Crystal record: SrPdCd4 (P-6m2)

SrPdCd4 was built from SrPdAg4 (P-6m2; itself a constructed crystal) by replacing Ag by Cd.

Structure relaxed by r2SCAN in our DFT code. Relaxed separately: the hybrid HSE06 (our DFT code).

Computing times, on virtual CPUs of a shared AMD EPYC server
Method | k-points | One run
r2SCAN (our DFT code) | 8×8×9 | 78 s on 1 CPU
SCAN+rVV10 (VASP) | 8×8×9 | not given
r2SCAN+SOC (our DFT code) | 8×8×9 | 79 s on 2 CPUs
HSE06 (our DFT code) | 7×7×7 | 46 s on 8 CPUs
HISS+SOC (our DFT code) | 7×7×7 | 3.3 min on 16 CPUs
One run is the wall time to compute the 6-atom cell from scratch, at fixed geometry with those k-points, plus any analysis of its bands, orbitals and charges, which differs between methods.

The plasma energy is the unscreened one, from the bands' slopes on the Fermi surface, which was sampled on a fine grid of its own, and not on the k-mesh. It is not the plasmon's energy, which is shifted by transitions between bands. Among metals that have been measured, Drude fits to optical data mostly come within 10% of such values for simple and noble metals. They are up to about 40% lower for transition metals and their compounds, and lower still for strongly correlated ones. The mean over directions is a root mean square. The product ρλ of resistivity and mean free path follows from the Fermi surface alone, which was sampled on a fine grid of its own, and not on the k-mesh. It assumes one mean free path λ for all electrons, and gives neither ρ nor λ by itself. The smaller it is, the less resistivity a thin film's or wire's surfaces add. As a guide to real films it is rough: among metals that have been measured, fits to resistivity against thickness match it for some, and are larger for most, at times tenfold. The mean over directions is a harmonic one, and can be far from the value in any one direction: here the values in the basal plane and along c differ by a factor of up to 1.5. HSE06 tends to make a metal's bands too wide and its moments too large, so a GGA is often nearer to measurement.

Formation energy (eV/atom): r2SCAN gives −0.356, HSE06 gives −0.386
Volume per atom (Å³): r2SCAN gives 23.44, HSE06 gives 23.98
Drude plasma energy (mean over directions), in eV: r2SCAN gives 5.93
Resistivity times mean free path, ρλ (mean over directions), in 10⁻¹⁶ Ω m²: r2SCAN gives 12.4

It has no band gap in r2SCAN. It has none in HSE06 or HISS+SOC either.

At 0 K, HSE06 finds no imaginary vibration at the zone centre, though the machine-learned potential PET-OMat-S finds a vibration that is very soft or unstable.

The crystal is hexagonal (P-6m2). Its primitive cell in POSCAR format:
SrPdCd4
1.0
5.8937 0 0
-2.9469 5.1041 0
0 0 4.6749
Sr Pd Cd
1 1 4
Direct
0 0 0
0.3333 0.6667 0
0.6667 0.3333 0
0.4957 0.5043 0.5
0.0086 0.5043 0.5
0.4957 0.9914 0.5